Relaxed surfaces of RhMgCu4 (Cmmm)

Miller indices refer to the conventional cell with roughly a = 3.8 Å, b = 11.0 Å, c = 3.8 Å. A slab's termination, or an adsorbate's site, needn't be the most stable one. Unless it was free, the lattice is the bulk crystal's, which may come from another functional.

A (131) slab (16 Cu, 4 Mg and 4 Rh atoms), relaxed in RPBE:
24
Lattice="5.3904 0 0 1.3188 6.9157 0 0 0 21.0013" pbc="T T F"
Mg 1.355 5.304 7.043
Cu 2.758 2.942 7.248
Cu 5.358 2.921 7.245
Cu 1.4 0.745 7.341
Cu 4.045 0.735 7.274
Rh 4.052 5.343 7.352
Rh 1.362 3.785 9.343
Cu 2.745 1.372 9.392
Cu 5.39 1.39 9.369
Mg 4.057 3.751 9.473
Cu 2.676 6.106 9.455
Cu 5.418 6.119 9.451
Mg 1.371 2.203 11.528
Cu 4.072 6.764 11.546
Cu 2.684 4.582 11.609
Cu 5.429 4.564 11.632
Cu 1.33 6.751 11.551
Rh 4.067 2.169 11.658
Rh 1.377 0.611 13.649
Cu 1.384 5.219 13.728
Cu 4.029 5.209 13.661
Cu 2.671 3.012 13.753
Cu 5.461 3.033 13.756
Mg 4.074 0.65 13.958

A (131) slab with C added as an adsorbate (1 C, 16 Cu, 4 Mg and 4 Rh atoms), relaxed in RPBE with the first 12 atoms held:
25
Lattice="5.3904 0 0 1.3188 6.9157 0 0 0 21.0013" pbc="T T F"
Mg 1.355 5.304 5.793
Cu 4.045 0.735 6.024
Cu 2.758 2.942 5.998
Cu 5.358 2.921 5.995
Cu 1.4 0.745 6.091
Rh 4.052 5.343 6.102
Cu 2.745 1.372 8.142
Cu 5.39 1.39 8.119
Rh 1.362 3.785 8.093
Mg 4.057 3.751 8.223
Cu 2.676 6.106 8.205
Cu 5.418 6.119 8.201
Mg 1.397 2.224 10.284
Cu 1.318 6.765 10.278
Cu 4.091 6.776 10.275
Rh 4.091 2.184 10.439
Cu 2.693 4.603 10.369
Cu 5.447 4.555 10.378
Rh 1.38 0.509 12.41
Cu 4.088 5.222 12.402
Cu 1.366 5.222 12.485
Cu 2.795 3.108 12.573
Cu 5.448 3.069 12.594
Mg 4.072 0.652 12.74
C 1.47 2.009 13.39

A (131) slab with C added as an adsorbate (1 C, 16 Cu, 4 Mg and 4 Rh atoms), relaxed in RPBE with the first 12 atoms held:
25
Lattice="5.3904 0 0 1.3188 6.9157 0 0 0 21.0013" pbc="T T F"
Mg 1.355 5.304 5.793
Cu 4.045 0.735 6.024
Cu 2.758 2.942 5.998
Cu 5.358 2.921 5.995
Cu 1.4 0.745 6.091
Rh 4.052 5.343 6.102
Cu 2.745 1.372 8.142
Cu 5.39 1.39 8.119
Rh 1.362 3.785 8.093
Mg 4.057 3.751 8.223
Cu 2.676 6.106 8.205
Cu 5.418 6.119 8.201
Mg 1.364 2.227 10.225
Cu 1.33 6.74 10.294
Cu 4.056 6.747 10.29
Rh 4.058 2.15 10.41
Cu 2.69 4.573 10.382
Cu 5.438 4.556 10.43
Rh 1.342 0.552 12.459
Cu 2.656 2.875 12.512
Cu 5.467 2.917 12.537
Cu 4.094 5.007 12.503
Cu 1.393 5.081 12.636
Mg 4.044 0.544 12.705
C 2.863 6.046 13.536
